Relaxed structures from a DFT study of N on O's site at the threading screw (c-type) dislocation in ZnO (P63mc)

They can include metastable forms and reference structures, such as a clean host or a free molecule. Learned potentials proposed many of the starting structures, and made any amorphous part.

The defect in the dipole's cell (NO335Zn336, net moment 1 μB), relaxed in r2SCAN:
672
Lattice="17.7143 -19.567 2.6031 20.9673 19.567 -2.603 0 0 10.4225" pbc="T T T"
O 27.652 12.12 -1.482
O 18.056 12.095 -1.414
O 16.486 14.863 -1.446
O 21.239 12.12 -1.273
O 24.45 12.127 -1.295
O 19.63 14.952 -1.186
Zn 14.754 10.244 -1.069
O 22.843 14.95 -1.114
Zn 16.396 7.478 -0.853
Zn 27.704 10.237 -0.902
Zn 16.389 12.985 -0.886
O 21.213 17.766 -0.867
Zn 26.095 7.429 -0.759
Zn 18.008 10.231 -0.799
Zn 19.618 7.431 -0.663
Zn 21.233 10.241 -0.677
Zn 24.469 10.244 -0.71
Zn 26.091 13.043 -0.702
Zn 19.612 13.052 -0.665
Zn 18 4.648 -0.57
Zn 22.862 7.436 -0.629
Zn 22.847 13.045 -0.602
Zn 17.982 15.853 -0.596
Zn 21.25 4.645 -0.462
Zn 24.511 4.63 -0.503
Zn 21.223 15.842 -0.429
Zn 19.652 1.874 -0.219
Zn 22.918 1.863 -0.202
O 5.105 4.654 -0.11
Zn 1.823 0.912 0.075
Zn 5.085 0.901 0.089
Zn 33.73 0.934 0.148
Zn 37.2 0.906 0.088
O 8.291 4.776 0.091
Zn 14.615 -0.888 0.198
Zn 24.487 -0.881 0.172
Zn 8.295 0.855 0.194
N 31.772 1.64 0.157
O 9.759 2.127 0.177
O 33.906 4.576 0.224
Zn 27.727 -0.802 0.322
O 9.985 7.462 0.427
Zn 16.352 -3.665 0.532
Zn 6.708 3.671 0.502
O 11.459 -4.643 0.628
Zn 26.057 -3.64 0.597
O 11.641 4.645 0.611
O 11.593 10.27 0.574
O 30.952 -4.633 0.696
O 30.715 4.668 0.706
Zn 11.534 1.544 0.76
O 13.209 7.466 0.792
Zn 13.137 -3.589 0.87
Zn 32.324 3.485 0.893
Zn 9.818 3.924 0.929
Zn 8.271 6.581 0.862
O 29.227 7.461 0.938
O 14.806 10.274 0.913
Zn 27.618 -6.536 0.965
O 32.761 -1.981 1.046
Zn 30.909 -1.542 0.993
O 8.28 -4.612 1.097
Zn 29.176 -3.828 1.067
O 13.445 1.991 1.092
O 14.834 4.693 1.145
O 16.425 7.465 1.127
O 27.628 10.253 1.076
O 16.413 13.085 1.09
O 9.954 -1.71 1.204
O 27.579 4.65 1.197
Zn 11.533 6.525 1.224
O 26.011 7.455 1.216
O 18.023 10.266 1.179
Zn 11.567 -6.499 1.252
Zn 30.863 -6.514 1.323
O 19.616 7.428 1.316
O 21.222 10.264 1.302
O 24.424 10.277 1.269
O 19.62 13.097 1.314
O 26.037 13.096 1.28
Zn 9.951 -9.328 1.394
O 5.098 -4.614 1.403
O 17.998 4.604 1.41
Zn 30.901 6.493 1.374
O 22.826 7.438 1.352
Zn 13.135 9.339 1.387
O 22.824 13.09 1.376
O 18.014 15.924 1.385
Zn 9.974 -3.689 1.515
O 29.155 1.803 1.523
O 21.22 4.608 1.519
O 24.438 4.61 1.479
Zn 14.739 12.142 1.533
Zn 8.35 -6.512 1.622
Zn 32.525 -3.84 1.638
O 6.703 -1.806 1.58
O 35.699 -1.774 1.632
Zn 29.3 9.322 1.555
O 21.221 15.898 1.55
O 3.485 -1.805 1.73
O 16.363 1.766 1.674
O 26.055 1.788 1.679
Zn 13.145 3.825 1.662
Zn 29.26 3.77 1.692
Zn 27.676 6.536 1.735
Zn 14.751 6.585 1.659
Zn 16.365 9.346 1.701
O 19.606 1.799 1.764
O 22.849 1.797 1.783
Zn 26.059 9.321 1.817
Zn 17.983 12.129 1.819
Zn 27.664 12.089 1.758
Zn 16.354 14.937 1.768
Zn 17.973 6.514 1.909
Zn 19.6 9.314 1.891
Zn 22.835 9.32 1.934
Zn 24.449 12.128 1.936
Zn 6.755 -3.738 2.005
Zn 30.863 0.909 1.957
Zn 16.337 3.72 2.003
Zn 21.218 6.516 2.021
Zn 24.456 6.516 1.975
Zn 21.211 12.122 1.958
Zn 19.582 14.928 2.047
O 17.94 -0.996 2.1
O 21.219 -0.986 2.1
O 1.851 0.987 2.059
O 5.117 0.99 2.079
O 37.262 1 2.073
Zn 26.087 3.721 2.095
Zn 22.828 14.915 2.117
Zn 3.502 -3.73 2.163
O 14.576 -1.049 2.234
O 24.494 -0.991 2.158
Zn 34.04 -0.897 2.22
O 8.343 1.018 2.195
O 33.93 1.095 2.173
Zn 19.589 3.728 2.192
Zn 22.839 3.723 2.216
O 27.757 -1.039 2.317
Zn 8.255 -0.921 2.278
Zn 11.059 -0.642 2.267
Zn 14.64 0.958 2.295
O 19.548 -14.924 2.433
O 19.581 -3.758 2.382
O 22.838 -3.754 2.413
Zn 5.11 -0.952 2.434
Zn 37.302 -0.94 2.444
Zn 27.632 0.913 2.407
Zn 21.195 17.697 2.364
O 16.25 -14.946 2.524
O 16.328 -3.757 2.511
Zn 1.867 -0.944 2.469
Zn 17.972 0.944 2.468
Zn 21.224 0.946 2.51
Zn 24.469 0.956 2.519
O 6.739 3.761 2.493
O 17.929 -12.151 2.632
O 21.189 -12.125 2.604
O 19.572 -9.336 2.646
O 17.959 -6.54 2.62
O 21.202 -6.532 2.571
O 26.089 -3.748 2.581
O 24.415 -12.074 2.728
O 22.812 -9.308 2.683
O 24.457 -6.528 2.679
O 11.537 1.123 2.703
O 14.667 -12.159 2.82
O 16.33 -9.361 2.761
O 14.725 -6.577 2.824
Zn 19.581 -1.833 2.815
Zn 22.842 -1.829 2.845
Zn 3.478 1.83 2.794
O 8.341 6.57 2.839
O 26.073 -9.316 2.875
O 27.694 -6.514 2.944
O 13.085 -3.797 2.858
Zn 16.305 -1.81 2.864
O 30.986 -0.989 2.851
Zn 6.703 1.829 2.912
Zn 35.657 1.819 2.864
O 9.943 3.853 2.882
O 32.422 3.874 2.876
Zn 17.921 -15.889 2.996
Zn 21.178 -15.885 2.986
O 13.095 -9.327 3.025
O 29.309 -3.7 3.033
Zn 26.088 -1.817 2.992
O 9.984 9.32 3.027
O 11.45 -12.124 3.137
Zn 17.976 -4.632 3.131
Zn 21.203 -4.628 3.081
Zn 5.084 4.633 3.11
Zn 14.651 -15.93 3.162
Zn 19.571 -13.093 3.18
Zn 22.797 -13.081 3.232
Zn 19.59 -7.454 3.237
O 11.493 -6.506 3.232
Zn 24.432 -4.622 3.182
Zn 9.81 1.922 3.222
O 11.595 6.495 3.208
Zn 16.331 -13.115 3.281
Zn 17.976 -10.294 3.303
Zn 21.192 -10.268 3.27
Zn 22.807 -7.429 3.272
O 30.922 -6.476 3.306
Zn 14.779 -4.679 3.326
Zn 24.4 -10.225 3.394
O 9.882 -9.309 3.371
Zn 16.386 -7.482 3.355
Zn 13.2 -1.934 3.418
Zn 29.287 -1.744 3.414
Zn 32.665 2.023 3.407
Zn 8.244 4.683 3.395
Zn 34.121 4.685 3.396
O 30.846 6.529 3.353
O 13.2 9.292 3.368
Zn 13.094 -13.144 3.532
Zn 14.748 -10.299 3.487
Zn 26.025 -7.436 3.458
Zn 27.619 -4.62 3.478
O 9.77 -3.831 3.485
O 29.243 9.325 3.535
O 14.815 12.103 3.512
O 8.252 -6.542 3.602
O 32.533 -3.632 3.602
O 13.14 3.586 3.632
O 14.786 6.457 3.635
Zn 9.919 7.447 3.644
Zn 27.639 -10.235 3.651
Zn 13.165 -7.46 3.654
O 29.126 3.917 3.652
O 27.595 6.574 3.716
O 16.409 9.281 3.68
O 27.629 12.117 3.737
O 16.466 14.899 3.742
Zn 11.547 -10.276 3.804
Zn 29.25 -7.421 3.765
Zn 11.547 -4.622 3.824
O 30.765 1.469 3.845
O 26.017 9.336 3.796
Zn 11.535 10.258 3.807
O 18.037 12.096 3.795
Zn 30.841 -4.607 3.919
Zn 11.471 4.638 3.864
Zn 30.933 4.639 3.943
O 18.003 6.459 3.888
O 19.626 9.281 3.869
O 22.829 9.302 3.915
O 21.23 12.123 3.938
O 24.436 12.15 3.916
Zn 9.951 -7.455 4.021
O 6.679 -3.643 3.995
O 11.352 -1.375 3.978
O 16.377 3.644 3.982
O 21.221 6.473 4
O 24.424 6.477 3.958
Zn 13.12 7.439 4.039
O 19.622 14.947 4.029
O 3.465 -3.669 4.144
O 26.036 3.65 4.088
Zn 29.302 7.454 4.15
Zn 14.749 10.239 4.145
O 22.837 14.962 4.098
Zn 32.347 -1.744 4.233
O 34.09 -0.773 4.223
O 19.601 3.671 4.171
O 22.822 3.667 4.197
O 8.179 -0.79 4.259
O 14.623 0.842 4.296
Zn 12.781 1.726 4.348
Zn 28.972 2.131 4.331
Zn 14.691 4.607 4.338
Zn 27.684 10.238 4.32
Zn 16.375 13.021 4.306
O 21.2 17.771 4.347
Zn 8.274 -4.757 4.377
Zn 9.56 -2.137 4.357
O 1.85 -0.883 4.449
O 5.056 -0.872 4.415
O 37.306 -0.875 4.423
O 27.565 0.797 4.392
O 17.952 0.89 4.446
Zn 16.351 7.428 4.355
Zn 17.984 10.226 4.406
O 21.211 0.893 4.49
O 24.439 0.884 4.501
Zn 27.603 4.79 4.5
Zn 19.589 7.43 4.545
Zn 26.034 7.494 4.465
Zn 21.213 10.245 4.534
Zn 24.44 10.273 4.506
Zn 19.597 13.045 4.546
Zn 26.079 13.063 4.512
Zn 5.1 -4.649 4.629
Zn 17.946 4.634 4.643
Zn 22.829 7.449 4.585
Zn 22.831 13.058 4.612
Zn 17.97 15.839 4.626
Zn 21.208 4.65 4.748
Zn 24.448 4.652 4.701
O 19.611 -1.874 4.798
O 22.876 -1.875 4.827
Zn 35.632 -1.852 4.817
O 3.515 1.88 4.777
Zn 16.255 1.853 4.805
O 35.722 1.896 4.848
Zn 21.212 15.846 4.784
Zn 6.671 -1.866 4.9
O 16.361 -1.874 4.854
O 6.81 1.868 4.898
O 17.941 -15.806 4.976
O 21.199 -15.812 4.968
Zn 3.463 -1.874 4.968
O 26.174 -1.868 4.981
Zn 19.572 1.872 4.986
Zn 22.827 1.876 5.027
Zn 26.053 1.885 5.006
O 14.686 -15.796 5.139
O 17.973 -4.65 5.112
O 21.229 -4.648 5.063
O 5.143 4.647 5.094
O 19.587 -13.036 5.159
O 22.828 -13.026 5.213
O 19.599 -7.445 5.217
O 24.494 -4.644 5.166
O 10.135 1.889 5.153
O 16.336 -13.035 5.26
O 17.981 -10.26 5.282
O 21.215 -10.236 5.25
O 16.382 -7.487 5.334
O 22.846 -7.43 5.252
O 14.795 -4.768 5.307
Zn 17.992 -0.889 5.321
Zn 21.236 -0.899 5.327
Zn 1.883 0.906 5.293
Zn 5.14 0.898 5.309
Zn 37.336 0.894 5.319
O 32.761 2.165 5.346
Zn 17.937 -17.734 5.397
O 24.451 -10.219 5.372
O 26.091 -7.442 5.437
O 13.329 -2.118 5.396
O 29.532 -1.802 5.443
Zn 24.492 -0.892 5.375
Zn 14.788 -0.843 5.412
Zn 34.178 0.847 5.443
Zn 8.484 0.892 5.399
O 8.402 4.655 5.366
O 34.117 4.767 5.384
O 13.105 -12.986 5.506
O 14.728 -10.232 5.466
O 27.738 -4.643 5.454
Zn 27.765 -0.836 5.547
O 13.102 -7.45 5.637
Zn 19.604 -3.677 5.615
Zn 22.839 -3.678 5.643
O 10.001 7.448 5.625
Zn 19.572 -14.943 5.662
O 29.327 -7.452 5.746
Zn 16.371 -3.662 5.722
Zn 6.734 3.667 5.733
Zn 16.344 -14.946 5.756
Zn 21.192 -12.12 5.835
O 11.493 -10.243 5.785
Zn 17.994 -6.483 5.845
Zn 21.209 -6.48 5.804
O 11.447 -4.635 5.823
Zn 26.064 -3.658 5.829
Zn 31.006 1.472 5.772
O 11.634 4.642 5.838
O 11.594 10.252 5.787
Zn 17.98 -12.142 5.863
Zn 19.594 -9.305 5.877
Zn 22.804 -9.286 5.92
Zn 24.438 -6.476 5.912
O 30.961 -4.655 5.897
O 30.859 4.658 5.941
Zn 14.774 -12.115 6.04
Zn 24.39 -12.094 5.973
Zn 16.396 -9.338 5.994
O 9.878 -7.45 6.004
Zn 11.556 -1.537 5.975
O 13.201 7.442 6.016
Zn 26.034 -9.301 6.104
Zn 14.814 -6.576 6.074
Zn 13.268 -3.917 6.145
Zn 9.953 3.59 6.076
Zn 8.327 6.497 6.058
O 29.238 7.475 6.136
O 14.807 10.251 6.124
Zn 27.657 -6.49 6.164
Zn 29.277 -3.66 6.185
Zn 13.166 -9.322 6.254
O 9.647 -1.981 6.302
O 32.586 -1.851 6.254
O 29.15 1.985 6.323
Zn 32.643 3.863 6.285
O 14.815 4.609 6.311
O 16.412 7.433 6.332
O 27.646 10.289 6.3
O 16.444 13.021 6.285
Zn 11.562 -12.119 6.378
Zn 11.555 -6.516 6.435
O 8.255 -4.682 6.353
O 13.139 1.713 6.422
O 26.028 7.47 6.443
O 18.03 10.233 6.384
O 27.637 4.687 6.47
Zn 11.521 6.496 6.462
Zn 30.919 6.534 6.55
O 19.625 7.42 6.526
O 21.231 10.261 6.514
O 24.433 10.285 6.484
O 19.632 13.088 6.527
O 26.054 13.112 6.492
Zn 9.953 -9.323 6.602
Zn 30.86 -6.506 6.557
O 5.092 -4.595 6.61
O 18.004 4.608 6.628
O 22.838 7.435 6.565
Zn 13.137 9.318 6.598
O 22.837 13.095 6.59
O 18.03 15.919 6.612
Zn 13.118 3.69 6.729
O 21.24 4.605 6.73
O 24.468 4.603 6.682
Zn 14.75 12.121 6.733
Zn 32.497 -3.751 6.76
O 35.683 -1.801 6.808
Zn 30.871 -1.118 6.775
O 16.396 1.809 6.804
Zn 14.742 6.508 6.833
Zn 29.311 9.338 6.766
O 21.239 15.903 6.762
Zn 8.336 -6.574 6.871
Zn 9.943 -3.817 6.873
O 6.727 -1.757 6.875
Zn 29.343 3.816 6.933
Zn 16.365 9.317 6.903
O 3.483 -1.792 6.951
O 19.625 1.805 6.969
O 22.888 1.799 7.009
O 26.18 1.771 6.979
Zn 27.698 6.582 6.988
Zn 26.075 9.348 7.036
Zn 18.011 12.088 7.03
Zn 16.424 14.842 6.998
Zn 17.976 6.518 7.118
Zn 19.613 9.303 7.103
Zn 22.847 9.32 7.147
Zn 24.468 12.14 7.148
Zn 6.751 -3.711 7.207
Zn 16.341 3.741 7.225
Zn 21.229 6.513 7.234
Zn 24.469 6.513 7.188
Zn 21.227 12.12 7.17
O 17.973 -0.982 7.31
O 21.237 -0.978 7.31
O 1.861 0.992 7.278
O 5.146 1.005 7.294
O 37.264 0.995 7.306
Zn 26.123 3.725 7.312
Zn 19.607 14.922 7.255
Zn 22.849 14.924 7.328
O 17.974 -17.681 7.38
Zn 3.497 -3.72 7.383
O 14.744 -1.011 7.415
O 24.503 -0.982 7.358
Zn 34.023 -0.956 7.432
O 34.016 0.988 7.42
O 8.516 1.059 7.435
Zn 19.603 3.732 7.398
Zn 22.864 3.729 7.436
O 27.807 -0.981 7.542
Zn 8.446 -0.948 7.499
Zn 12.038 0.643 7.485
O 31.004 0.685 7.489
Zn 14.842 0.926 7.5
O 19.589 -14.915 7.643
O 19.598 -3.748 7.597
O 22.848 -3.747 7.624
Zn 37.27 -0.949 7.649
Zn 27.962 1.041 7.638
Zn 21.214 17.708 7.572
O 16.331 -14.911 7.737
O 16.347 -3.752 7.714
Zn 1.855 -0.94 7.685
Zn 5.113 -0.936 7.662
Zn 17.991 0.959 7.665
Zn 21.248 0.955 7.72
Zn 24.536 0.963 7.727
O 6.753 3.762 7.713
O 17.965 -12.132 7.843
O 21.216 -12.127 7.816
O 17.975 -6.534 7.827
O 21.214 -6.532 7.783
O 26.094 -3.73 7.808
O 24.459 -12.121 7.95
O 19.591 -9.331 7.858
O 22.832 -9.321 7.898
O 24.46 -6.525 7.892
O 11.55 -1.118 7.923
O 14.741 -12.081 8.022
O 16.361 -9.332 7.973
Zn 19.607 -1.823 8.033
Zn 3.496 1.836 8.003
O 8.355 6.576 8.034
O 26.075 -9.334 8.083
O 14.748 -6.561 8.052
O 27.687 -6.554 8.142
O 13.145 -3.846 8.098
Zn 16.383 -1.822 8.136
Zn 22.859 -1.821 8.058
Zn 6.781 1.814 8.063
Zn 35.633 1.785 8.143
O 10.004 3.802 8.065
Zn 17.971 -15.885 8.215
Zn 21.211 -15.884 8.198
O 13.109 -9.304 8.235
O 29.302 -3.788 8.169
Zn 26.107 -1.781 8.172
O 32.419 3.62 8.226
Zn 17.996 -4.63 8.334
Zn 21.217 -4.627 8.293
Zn 5.097 4.625 8.332
Zn 14.741 -15.905 8.361
Zn 19.595 -13.089 8.395
Zn 22.817 -13.091 8.449
O 11.491 -12.087 8.363
Zn 19.603 -7.451 8.449
O 11.492 -6.486 8.42
Zn 24.438 -4.618 8.398
Zn 13.278 -1.916 8.444
O 11.594 6.508 8.444
Zn 16.366 -13.089 8.494
Zn 17.995 -10.282 8.52
Zn 21.206 -10.27 8.484
Zn 22.817 -7.438 8.484
O 30.919 -6.504 8.538
Zn 32.35 1.635 8.509
Zn 8.304 4.675 8.533
O 30.842 6.459 8.534
Zn 24.417 -10.262 8.602
O 9.886 -9.279 8.585
Zn 16.411 -7.466 8.585
Zn 14.841 -4.677 8.612
Zn 9.89 1.938 8.625
O 13.201 9.309 8.578
Zn 14.777 -10.241 8.711
Zn 26.019 -7.457 8.664
Zn 27.617 -4.663 8.655
O 32.615 -3.817 8.747
Zn 29.153 -1.895 8.676
O 31.013 -1.365 8.724
O 13.324 3.837 8.7
Zn 34.104 4.568 8.678
O 29.254 9.287 8.745
O 14.821 12.108 8.717
Zn 13.187 -13.009 8.777
O 8.301 -6.449 8.846
O 9.947 -3.579 8.843
O 14.839 6.546 8.814
Zn 27.639 -10.257 8.861
Zn 13.168 -7.436 8.855
O 29.276 3.53 8.909
Zn 9.916 7.449 8.865
O 16.427 9.317 8.884
Zn 11.556 -10.235 9.02
Zn 29.243 -7.44 8.98
Zn 11.543 4.62 9.035
O 27.663 6.453 8.959
O 26.048 9.292 9.011
Zn 11.531 10.256 9.016
Zn 11.616 -4.632 9.077
Zn 30.85 -4.615 9.113
O 18.025 6.472 9.101
O 19.642 9.28 9.082
O 22.845 9.291 9.126
O 6.714 -3.636 9.186
O 11.742 1.387 9.19
O 16.419 3.648 9.216
Zn 30.936 4.595 9.154
O 21.244 6.469 9.212
O 24.452 6.457 9.166
Zn 13.137 7.452 9.23
Zn 9.968 -7.428 9.254
O 26.081 3.63 9.285
O 3.492 -3.664 9.361
O 34.158 -0.799 9.441
O 19.64 3.67 9.378
O 22.865 3.665 9.413
Zn 29.331 7.422 9.386
Zn 8.396 -4.601 9.547
Zn 32.668 -2.015 9.481
O 8.463 -0.83 9.5
O 14.922 0.796 9.481
Zn 6.739 -7.422 9.567
Zn 10.297 -1.72 9.555
O 5.137 -0.879 9.639
O 37.326 -0.868 9.629
O 18.053 0.879 9.646
O 27.949 0.877 9.634
Zn 13.538 2.141 9.572
Zn 27.767 4.596 9.647
Zn 14.821 4.76 9.592
O 1.878 -0.883 9.663
O 21.279 0.891 9.7
O 24.554 0.886 9.705
Zn 5.144 -4.628 9.842
O 19.593 -1.872 10.016
O 22.874 -1.868 10.042
Zn 6.831 -1.844 10.005
Zn 29.73 1.836 9.973
O 3.463 1.879 9.985
O 16.291 -1.863 10.122
Zn 35.678 -1.846 10.067
Zn 26.255 1.842 10.11
O 35.485 1.839 10.132
O 6.723 1.883 10.052
Zn 16.431 1.87 10.123
O 17.942 -15.811 10.197
O 21.206 -15.804 10.179
Zn 3.512 -1.861 10.169
O 26.161 -1.844 10.163
O 17.945 -4.648 10.318
O 21.216 -4.645 10.274
O 14.677 -15.838 10.352
O 19.577 -13.032 10.374
O 22.824 -13.032 10.428
O 19.58 -7.441 10.43
O 24.481 -4.638 10.379
O 12.967 -1.884 10.374
O 16.321 -13.046 10.476
O 17.958 -10.251 10.5
O 21.203 -10.236 10.463
O 22.833 -7.429 10.463
Zn 17.959 -0.893 10.538
Zn 21.226 -0.9 10.539
Zn 17.938 -17.74 10.619
O 24.438 -10.229 10.579
O 16.336 -7.458 10.562
O 26.062 -7.466 10.644
O 14.689 -4.657 10.583
O 27.675 -4.712 10.641
O 14.709 -10.261 10.691
O 29.268 -2.031 10.653
O 13.085 -13.089 10.756
O 27.692 -10.247 10.843
O 13.084 -7.455 10.836
Zn 19.586 -3.68 10.825
Zn 19.574 -14.942 10.874
Zn 22.827 -3.674 10.855
Zn 16.329 -14.961 10.96
Zn 21.19 -12.122 11.046
O 11.488 -10.27 10.999
O 29.314 -7.451 10.964
Zn 21.197 -6.48 11.014
Zn 17.964 -12.139 11.074
Zn 19.582 -9.304 11.089
Zn 22.799 -9.288 11.126
Zn 17.975 -6.482 11.064
Zn 24.426 -6.472 11.12
Zn 24.397 -12.107 11.172
Zn 16.367 -9.323 11.208
O 9.889 -7.45 11.23
Zn 14.748 -12.149 11.265
Zn 26.019 -9.319 11.317
Zn 14.756 -6.501 11.272
Zn 13.153 -9.32 11.469
Zn 11.547 -12.15 11.583
O 17.886 -17.694 12.602
